Relaxed structures from a DFT study of Ge on Ir's site at the 1/2⟨110⟩ 60° dislocation in Ir (Fm-3m)

They can include metastable forms and reference structures, such as a clean host or a free molecule. Learned potentials proposed many of the starting structures, and made any amorphous part.

The defect in the dipole's cell (GeIr629), relaxed in PBEsol with the first 423 atoms held:
630
Lattice="41.2196 0 -0.6772 1.2199 26.5685 0.7014 0 0 8.1259" pbc="T T T"
Ir 24.336 1.26 -0.314
Ir 26.027 3.374 -0.24
Ir 32.51 5.323 -0.163
Ir 27.737 5.492 -0.171
Ir 22.82 5.698 -0.175
Ir 37.247 5.254 -0.142
Ir 34.148 7.5 -0.118
Ir 38.822 7.468 -0.115
Ir 29.502 7.641 -0.119
Ir 24.94 7.872 -0.109
Ir 20.484 8.04 -0.073
Ir 35.735 9.694 -0.085
Ir 40.367 9.702 -0.11
Ir 31.114 9.81 -0.072
Ir 26.536 10.019 -0.053
Ir 16.011 7.983 0.024
Ir 21.998 10.23 -0.01
Ir 28.119 12.183 -0.007
Ir 23.564 12.403 0.025
Ir 17.475 10.246 0.074
Ir 19.005 12.484 0.07
Ir 25.146 14.57 0.064
Ir 15.953 14.682 0.139
Ir 20.551 14.695 0.09
Ir 22.118 16.889 0.12
Ir 12.946 10.178 0.213
Ir 14.444 12.432 0.158
Ir 11.351 14.57 0.23
Ir 23.715 19.074 0.159
Ir 11.497 7.925 0.259
Ir 9.859 12.287 0.304
Ir 23.893 25.694 0.313
Ir 8.376 9.992 0.387
Ir 5.27 12.09 0.448
Ir 6.76 14.384 0.36
Ir 2.274 7.549 0.544
Ir 6.922 7.704 0.468
Ir 3.773 9.811 0.503
Ir 2.463 0.949 0.604
Ir 3.997 3.19 0.607
Ir 0.762 5.301 0.563
Ir 5.506 5.436 0.586
Ir 0.671 11.952 0.553
Ir 7.292 1.122 0.678
Ir 8.803 3.365 0.669
Ir 10.305 5.602 0.677
Ir 12.145 1.304 0.775
Ir 17.028 1.386 0.948
Ir 13.699 3.519 0.879
Ir 21.9 1.357 1.022
Ir 18.641 3.585 1.041
Ir 23.597 3.489 1.104
Ir 15.245 5.711 1.092
Ir 34.88 5.274 1.2
Ir 39.614 5.263 1.228
Ir 30.131 5.398 1.186
Ir 25.317 5.599 1.183
Ir 20.22 5.746 1.175
Ir 36.484 7.469 1.239
Ir 41.159 7.496 1.235
Ir 31.819 7.558 1.235
Ir 27.206 7.746 1.238
Ir 18.258 8.008 1.315
Ir 22.705 7.995 1.259
Ir 33.421 9.737 1.276
Ir 38.051 9.682 1.26
Ir 28.818 9.905 1.289
Ir 24.265 10.141 1.319
Ir 19.733 10.259 1.379
Ir 25.842 12.299 1.363
Ir 21.284 12.469 1.398
Ir 22.851 14.649 1.43
Ir 5.482 23.209 1.39
Ir 6.988 25.452 1.382
Ir 13.752 7.978 1.495
Ir 15.216 10.219 1.49
Ir 16.726 12.467 1.462
Ir 13.652 14.636 1.533
Ir 18.251 14.704 1.465
Ir 24.428 16.827 1.468
Ir 15.171 16.891 1.512
Ir 19.802 16.921 1.481
Ir 12.038 19.034 1.535
Ir 16.707 19.131 1.51
Ir 21.382 19.122 1.511
Ir 8.789 21.141 1.481
Ir 13.537 21.285 1.504
Ir 18.272 21.353 1.531
Ir 10.291 23.387 1.456
Ir 15.081 23.522 1.514
Ir 11.82 25.629 1.454
Ir 12.154 12.372 1.579
Ir 9.054 14.484 1.645
Ir 10.546 16.768 1.584
Ir 7.398 18.868 1.626
Ir 23.007 21.306 1.554
Ir 24.653 23.467 1.613
Ir 19.867 23.557 1.579
Ir 16.652 25.742 1.564
Ir 21.483 25.749 1.647
Ir 9.222 7.81 1.74
Ir 10.664 10.097 1.656
Ir 7.565 12.187 1.735
Ir 5.95 16.577 1.71
Ir 6.079 9.893 1.807
Ir 4.466 14.286 1.794
Ir 1.602 3.119 1.934
Ir 3.131 5.362 1.928
Ir 4.603 7.618 1.871
Ir 1.461 9.747 1.895
Ir 2.972 12.011 1.86
Ir 4.875 1.031 1.997
Ir 6.399 3.274 1.99
Ir 7.892 5.521 1.958
Ir 9.719 1.218 2.072
Ir 11.224 3.461 2.081
Ir 14.583 1.353 2.225
Ir 19.468 1.397 2.347
Ir 16.165 3.555 2.34
Ir 12.782 5.647 2.277
Ir 24.336 1.26 2.395
Ir 21.138 3.581 2.435
Ir 26.027 3.374 2.469
Ir 32.51 5.323 2.546
Ir 27.737 5.492 2.538
Ir 17.706 5.741 2.507
Ir 22.82 5.698 2.534
Ir 37.247 5.254 2.567
Ir 34.148 7.5 2.59
Ir 38.822 7.468 2.594
Ir 29.502 7.641 2.589
Ir 24.94 7.872 2.6
Ir 20.484 8.04 2.636
Ir 35.735 9.694 2.624
Ir 40.367 9.702 2.598
Ir 31.114 9.81 2.636
Ir 16.011 7.983 2.732
Ir 26.536 10.019 2.656
Ir 21.998 10.23 2.698
Ir 28.119 12.183 2.702
Ir 23.564 12.403 2.733
Ir 4.559 25.355 2.693
Ir 17.475 10.246 2.783
Ir 19.005 12.484 2.778
Ir 25.146 14.57 2.772
Ir 15.953 14.682 2.848
Ir 20.551 14.695 2.799
Ir 17.486 16.921 2.847
Ir 22.118 16.889 2.828
Ir 6.395 21.055 2.807
Ir 11.166 21.22 2.848
Ir 7.888 23.301 2.78
Ir 12.688 23.464 2.837
Ir 9.407 25.544 2.772
Ir 12.946 10.178 2.922
Ir 14.444 12.432 2.867
Ir 11.351 14.57 2.938
Ir 12.857 16.839 2.896
Ir 9.711 18.96 2.923
Ir 14.371 19.093 2.871
Ir 19.045 19.142 2.863
Ir 23.715 19.074 2.867
Ir 15.905 21.333 2.87
Ir 20.639 21.343 2.898
Ir 17.475 23.554 2.904
Ir 14.233 25.7 2.857
Ir 11.497 7.925 2.968
Ir 9.859 12.287 3.013
Ir 8.244 16.68 2.993
Ir 22.258 23.529 2.953
Ir 23.893 25.694 3.022
Ir 19.07 25.762 2.969
Ir 8.376 9.992 3.096
Ir 6.76 14.384 3.069
Ir 5.106 18.754 3.079
Ir 6.922 7.704 3.177
Ir 3.773 9.811 3.212
Ir 5.27 12.09 3.156
Ir 2.463 0.949 3.312
Ir 3.997 3.19 3.316
Ir 0.762 5.301 3.272
Ir 5.506 5.436 3.295
Ir 2.274 7.549 3.253
Ir 0.671 11.952 3.262
Ir 7.292 1.122 3.386
Ir 8.803 3.365 3.377
Ir 10.305 5.602 3.386
Ir 12.145 1.304 3.484
Ir 13.699 3.519 3.587
Ir 17.028 1.386 3.657
Ir 21.9 1.357 3.731
Ir 18.641 3.585 3.749
Ir 23.597 3.489 3.813
Ir 15.245 5.711 3.801
Ir 34.88 5.274 3.908
Ir 39.614 5.263 3.937
Ir 30.131 5.398 3.894
Ir 25.317 5.599 3.892
Ir 20.22 5.746 3.883
Ir 36.484 7.469 3.947
Ir 41.159 7.496 3.944
Ir 31.819 7.558 3.943
Ir 27.206 7.746 3.947
Ir 18.258 8.008 4.023
Ir 22.705 7.995 3.968
Ir 33.421 9.737 3.985
Ir 38.051 9.682 3.968
Ir 28.818 9.905 3.998
Ir 24.265 10.141 4.028
Ir 19.733 10.259 4.088
Ir 25.842 12.299 4.071
Ir 21.284 12.469 4.106
Ir 22.851 14.649 4.139
Ir 5.482 23.209 4.098
Ir 6.988 25.452 4.091
Ir 13.752 7.978 4.203
Ir 15.216 10.219 4.199
Ir 16.726 12.467 4.17
Ir 13.652 14.636 4.241
Ir 18.251 14.704 4.174
Ir 24.428 16.827 4.177
Ir 15.171 16.891 4.221
Ir 19.802 16.921 4.19
Ir 12.038 19.034 4.244
Ir 16.707 19.132 4.218
Ir 21.382 19.122 4.219
Ir 8.789 21.141 4.19
Ir 13.537 21.285 4.213
Ir 18.272 21.353 4.239
Ir 10.291 23.387 4.164
Ir 15.081 23.522 4.222
Ir 11.82 25.629 4.163
Ir 12.154 12.372 4.288
Ir 10.546 16.768 4.292
Ir 7.398 18.868 4.335
Ir 23.007 21.306 4.263
Ir 24.653 23.467 4.322
Ir 19.867 23.557 4.287
Ir 16.652 25.742 4.273
Ir 9.222 7.81 4.449
Ir 10.664 10.097 4.365
Ir 7.565 12.187 4.444
Ir 9.054 14.484 4.353
Ir 5.95 16.577 4.419
Ir 21.483 25.749 4.355
Ir 6.079 9.893 4.516
Ir 4.466 14.286 4.503
Ir 1.602 3.119 4.642
Ir 3.131 5.362 4.637
Ir 4.603 7.618 4.579
Ir 1.461 9.747 4.604
Ir 2.972 12.011 4.569
Ir 4.875 1.031 4.705
Ir 6.399 3.274 4.699
Ir 7.892 5.521 4.667
Ir 9.719 1.218 4.78
Ir 11.224 3.461 4.79
Ir 14.583 1.353 4.933
Ir 16.165 3.555 5.048
Ir 12.782 5.647 4.985
Ir 24.336 1.26 5.103
Ir 19.468 1.397 5.056
Ir 21.138 3.581 5.144
Ir 26.027 3.374 5.178
Ir 27.737 5.492 5.246
Ir 17.706 5.741 5.216
Ir 22.82 5.698 5.243
Ir 32.51 5.323 5.254
Ir 37.247 5.254 5.275
Ir 34.148 7.5 5.299
Ir 38.822 7.468 5.302
Ir 29.502 7.641 5.298
Ir 24.94 7.872 5.308
Ir 20.484 8.04 5.344
Ir 35.735 9.694 5.333
Ir 40.367 9.702 5.307
Ir 31.114 9.81 5.345
Ir 16.011 7.983 5.441
Ir 26.536 10.019 5.365
Ir 21.998 10.23 5.407
Ir 28.119 12.183 5.411
Ir 23.564 12.403 5.442
Ir 4.559 25.355 5.402
Ir 17.475 10.246 5.492
Ir 19.005 12.484 5.487
Ir 25.146 14.57 5.481
Ir 20.551 14.695 5.508
Ir 22.118 16.889 5.537
Ir 6.395 21.055 5.516
Ir 7.888 23.301 5.489
Ir 12.688 23.464 5.546
Ir 9.407 25.544 5.481
Ir 12.946 10.178 5.63
Ir 14.444 12.432 5.576
Ir 11.351 14.57 5.647
Ir 15.953 14.682 5.556
Ir 12.857 16.839 5.605
Ir 17.486 16.921 5.556
Ir 9.711 18.96 5.631
Ir 14.371 19.093 5.58
Ir 19.045 19.142 5.572
Ir 23.715 19.074 5.576
Ir 11.166 21.22 5.557
Ir 15.905 21.333 5.579
Ir 20.639 21.343 5.607
Ir 17.475 23.554 5.613
Ir 14.233 25.7 5.565
Ir 11.497 7.925 5.676
Ir 9.859 12.287 5.722
Ir 8.244 16.68 5.702
Ir 22.258 23.529 5.662
Ir 23.893 25.694 5.73
Ir 19.07 25.762 5.678
Ir 8.376 9.992 5.804
Ir 6.76 14.384 5.778
Ir 5.106 18.754 5.788
Ir 6.922 7.704 5.885
Ir 3.773 9.811 5.921
Ir 5.27 12.09 5.865
Ir 2.463 0.949 6.021
Ir 3.997 3.19 6.024
Ir 0.762 5.301 5.981
Ir 5.506 5.436 6.003
Ir 2.274 7.549 5.961
Ir 0.671 11.952 5.971
Ir 7.292 1.122 6.095
Ir 8.803 3.365 6.086
Ir 10.305 5.602 6.094
Ir 12.145 1.304 6.192
Ir 13.699 3.519 6.296
Ir 17.028 1.386 6.366
Ir 21.9 1.357 6.439
Ir 23.597 3.489 6.521
Ir 18.641 3.585 6.458
Ir 15.245 5.711 6.509
Ir 34.88 5.274 6.617
Ir 39.614 5.263 6.645
Ir 30.131 5.398 6.603
Ir 25.317 5.599 6.6
Ir 20.22 5.746 6.592
Ir 36.484 7.469 6.656
Ir 41.159 7.496 6.652
Ir 31.819 7.558 6.652
Ir 27.206 7.746 6.655
Ir 18.258 8.008 6.732
Ir 22.705 7.995 6.677
Ir 33.421 9.737 6.694
Ir 38.051 9.682 6.677
Ir 28.818 9.905 6.707
Ir 24.265 10.141 6.737
Ir 19.733 10.259 6.796
Ir 25.842 12.299 6.78
Ir 21.284 12.469 6.815
Ir 22.851 14.649 6.848
Ir 5.482 23.209 6.807
Ir 6.988 25.452 6.799
Ir 13.752 7.978 6.912
Ir 15.216 10.219 6.908
Ir 16.726 12.467 6.879
Ir 18.251 14.704 6.882
Ir 24.428 16.827 6.886
Ir 15.171 16.891 6.929
Ir 19.802 16.921 6.899
Ir 16.707 19.132 6.927
Ir 21.382 19.122 6.928
Ir 8.789 21.141 6.899
Ir 13.537 21.285 6.922
Ir 18.272 21.353 6.948
Ir 10.291 23.387 6.873
Ir 15.081 23.522 6.931
Ir 11.82 25.629 6.871
Ir 12.154 12.372 6.997
Ir 13.652 14.636 6.95
Ir 10.546 16.768 7.001
Ir 7.398 18.868 7.043
Ir 12.038 19.034 6.952
Ir 23.007 21.306 6.971
Ir 24.653 23.467 7.03
Ir 19.867 23.557 6.996
Ir 16.652 25.742 6.982
Ir 10.664 10.097 7.074
Ir 9.054 14.484 7.062
Ir 5.95 16.577 7.128
Ir 21.483 25.749 7.064
Ir 9.222 7.81 7.158
Ir 6.079 9.893 7.224
Ir 7.565 12.187 7.153
Ir 4.466 14.286 7.211
Ir 3.131 5.362 7.346
Ir 4.603 7.618 7.288
Ir 1.461 9.747 7.313
Ir 2.972 12.011 7.277
Ir 4.875 1.031 7.414
Ir 1.602 3.119 7.351
Ir 6.399 3.274 7.407
Ir 7.892 5.521 7.376
Ir 9.719 1.218 7.489
Ir 11.224 3.461 7.498
Ir 14.583 1.353 7.642
Ir 12.782 5.647 7.694
Ir 19.468 1.397 7.765
Ir 16.165 3.555 7.757
Ir 21.138 3.581 7.852
Ir 17.706 5.741 7.925
Ir 4.559 25.355 8.11
Ir 6.395 21.055 8.225
Ir 7.888 23.301 8.198
Ir 9.407 25.544 8.19
Ir 12.857 16.839 8.313
Ir 17.486 16.921 8.265
Ir 9.711 18.96 8.34
Ir 14.371 19.093 8.289
Ir 19.045 19.142 8.28
Ir 11.166 21.22 8.266
Ir 15.905 21.333 8.287
Ir 20.639 21.343 8.316
Ir 12.688 23.464 8.254
Ir 17.475 23.554 8.321
Ir 14.233 25.7 8.274
Ir 8.244 16.68 8.411
Ir 22.258 23.529 8.371
Ir 19.07 25.762 8.387
Ir 5.106 18.754 8.497
Ir 34.019 0.863 -0.251
Ir 29.192 1.039 -0.289
Ir 38.848 0.853 -0.182
Ir 35.643 3.054 -0.187
Ir 30.857 3.166 -0.219
Ir 40.425 3.067 -0.129
Ir 37.291 11.902 -0.065
Ir 38.823 14.132 -0.056
Ir 40.337 16.373 -0.081
Ir 41.805 18.62 -0.067
Ir 32.692 11.983 -0.033
Ir 34.265 14.157 0.001
Ir 29.708 14.353 0.034
Ir 35.821 16.359 0.026
Ir 31.282 16.508 0.075
Ir 26.728 16.74 0.106
Ir 32.861 18.65 0.124
Ir 37.324 18.578 0.077
Ir 28.34 18.901 0.154
Ge 35.347 20.931 0.235
Ir 30.144 21.053 0.209
Ir 25.379 21.24 0.206
Ir 40.266 20.882 0.288
Ir 31.908 23.151 0.288
Ir 27.053 23.381 0.27
Ir 28.73 25.5 0.34
Ir 3.664 16.476 0.443
Ir 36.872 23.008 0.366
Ir 38.497 25.226 0.447
Ir 33.599 25.265 0.38
Ir 2.171 14.209 0.514
Ir 41.798 23.076 0.488
Ir 36.428 0.841 1.132
Ir 31.611 0.937 1.085
Ir 26.765 1.152 1.053
Ir 33.254 3.093 1.149
Ir 28.449 3.265 1.124
Ir 38.033 3.047 1.192
Ir 34.991 11.925 1.307
Ir 39.59 11.914 1.264
Ir 30.402 12.077 1.334
Ir 36.544 14.121 1.332
Ir 41.103 14.158 1.252
Ir 38.076 16.351 1.334
Ir 3.973 20.986 1.342
Ir 2.137 25.283 1.277
Ir 31.987 14.244 1.372
Ir 27.429 14.464 1.404
Ir 33.559 16.414 1.404
Ir 29.013 16.631 1.448
Ir 39.553 18.611 1.386
Ir 35.085 18.689 1.413
Ir 30.622 18.792 1.501
Ir 26.035 19 1.512
Ir 32.509 20.913 1.572
Ir 37.875 20.853 1.617
Ir 27.754 21.152 1.564
Ir 29.464 23.278 1.631
Ir 34.307 23.034 1.697
Ir 31.16 25.384 1.709
Ir 26.308 25.606 1.683
Ir 2.838 18.653 1.846
Ir 39.346 23.05 1.767
Ir 36.031 25.204 1.759
Ir 0.054 0.893 1.91
Ir 1.385 16.407 1.88
Ir 40.924 25.249 1.863
Ir 29.189 1.041 2.419
Ir 34.023 0.866 2.457
Ir 38.854 0.858 2.529
Ir 35.643 3.054 2.521
Ir 30.858 3.164 2.492
Ir 1.502 20.937 2.452
Ir 40.429 3.071 2.581
Ir 37.292 11.899 2.643
Ir 40.338 16.374 2.628
Ir 41.807 18.616 2.64
Ir 32.692 11.983 2.674
Ir 38.822 14.13 2.654
Ir 34.264 14.158 2.706
Ir 29.709 14.353 2.743
Ir 35.817 16.366 2.719
Ir 3.053 23.121 2.67
Ir 31.289 16.514 2.784
Ir 26.726 16.739 2.814
Ir 32.869 18.644 2.837
Ir 37.302 18.586 2.787
Ir 28.338 18.899 2.862
Ir 30.128 21.05 2.93
Ir 25.373 21.24 2.917
Ir 35.264 20.892 2.969
Ir 40.292 20.887 3.006
Ir 31.887 23.151 3.002
Ir 27.049 23.382 2.979
Ir 28.73 25.501 3.048
Ir 36.859 23.01 3.07
Ir 33.594 25.273 3.096
Ir 2.172 14.209 3.222
Ir 3.664 16.477 3.151
Ir 41.804 23.084 3.197
Ir 38.476 25.214 3.152
Ir 36.433 0.842 3.839
Ir 31.619 0.92 3.795
Ir 26.764 1.152 3.762
Ir 28.448 3.264 3.833
Ir 38.033 3.048 3.901
Ir 33.251 3.093 3.858
Ir 34.992 11.926 4.014
Ir 39.591 11.912 3.973
Ir 30.4 12.073 4.042
Ir 36.541 14.141 4.038
Ir 41.103 14.157 3.96
Ir 38.08 16.358 4.037
Ir 2.138 25.285 3.986
Ir 31.984 14.239 4.08
Ir 27.43 14.466 4.112
Ir 33.558 16.398 4.111
Ir 39.551 18.614 4.093
Ir 3.972 20.985 4.053
Ir 29.014 16.63 4.156
Ir 35.086 18.574 4.169
Ir 30.619 18.787 4.208
Ir 26.035 19 4.221
Ir 32.638 20.935 4.272
Ir 37.822 20.857 4.302
Ir 27.76 21.153 4.272
Ir 29.46 23.28 4.341
Ir 34.357 23.026 4.393
Ir 31.15 25.386 4.417
Ir 26.308 25.606 4.392
Ir 39.339 23.045 4.473
Ir 36.034 25.206 4.471
Ir 0.051 0.891 4.618
Ir 1.385 16.406 4.59
Ir 2.84 18.652 4.555
Ir 40.919 25.246 4.57
Ir 29.19 1.041 5.13
Ir 34.025 0.865 5.169
Ir 38.851 0.856 5.236
Ir 35.643 3.055 5.23
Ir 30.856 3.166 5.196
Ir 1.491 20.938 5.158
Ir 40.429 3.07 5.289
Ir 37.289 11.909 5.349
Ir 40.339 16.373 5.336
Ir 41.808 18.614 5.346
Ir 32.692 11.982 5.383
Ir 38.822 14.134 5.36
Ir 34.263 14.153 5.417
Ir 35.822 16.344 5.435
Ir 3.054 23.12 5.378
Ir 29.708 14.352 5.452
Ir 31.287 16.51 5.494
Ir 26.727 16.739 5.523
Ir 32.863 18.647 5.545
Ir 37.302 18.594 5.501
Ir 28.338 18.899 5.57
Ir 30.133 21.05 5.614
Ir 25.374 21.239 5.622
Ir 35.246 20.848 5.712
Ir 40.29 20.884 5.704
Ir 31.897 23.155 5.701
Ir 27.048 23.381 5.688
Ir 36.839 22.999 5.786
Ir 33.597 25.269 5.801
Ir 28.73 25.5 5.757
Ir 2.172 14.209 5.931
Ir 3.664 16.476 5.86
Ir 41.802 23.081 5.908
Ir 38.47 25.21 5.863
Ir 36.429 0.84 6.547
Ir 31.609 0.94 6.504
Ir 26.765 1.152 6.471
Ir 28.449 3.265 6.541
Ir 38.033 3.047 6.61
Ir 33.254 3.094 6.566
Ir 34.991 11.923 6.724
Ir 39.589 11.914 6.681
Ir 30.4 12.071 6.75
Ir 41.103 14.158 6.668
Ir 38.079 16.357 6.746
Ir 2.138 25.284 6.694
Ir 36.544 14.123 6.751
Ir 31.982 14.233 6.79
Ir 27.429 14.464 6.822
Ir 33.552 16.387 6.824
Ir 39.554 18.615 6.797
Ir 3.976 20.986 6.76
Ir 29.011 16.631 6.863
Ir 35.08 18.521 6.859
Ir 30.619 18.795 6.916
Ir 26.036 19 6.929
Ir 37.841 20.847 6.997
Ir 32.509 20.913 6.972
Ir 27.756 21.152 6.982
Ir 29.464 23.278 7.049
Ir 34.333 23.012 7.116
Ir 31.161 25.383 7.123
Ir 26.308 25.605 7.1
Ir 39.342 23.045 7.179
Ir 36.031 25.202 7.182
Ir 0.053 0.891 7.327
Ir 1.385 16.408 7.299
Ir 2.838 18.654 7.264
Ir 40.924 25.246 7.277
Ir 1.502 20.938 7.868
Ir 3.052 23.12 8.086
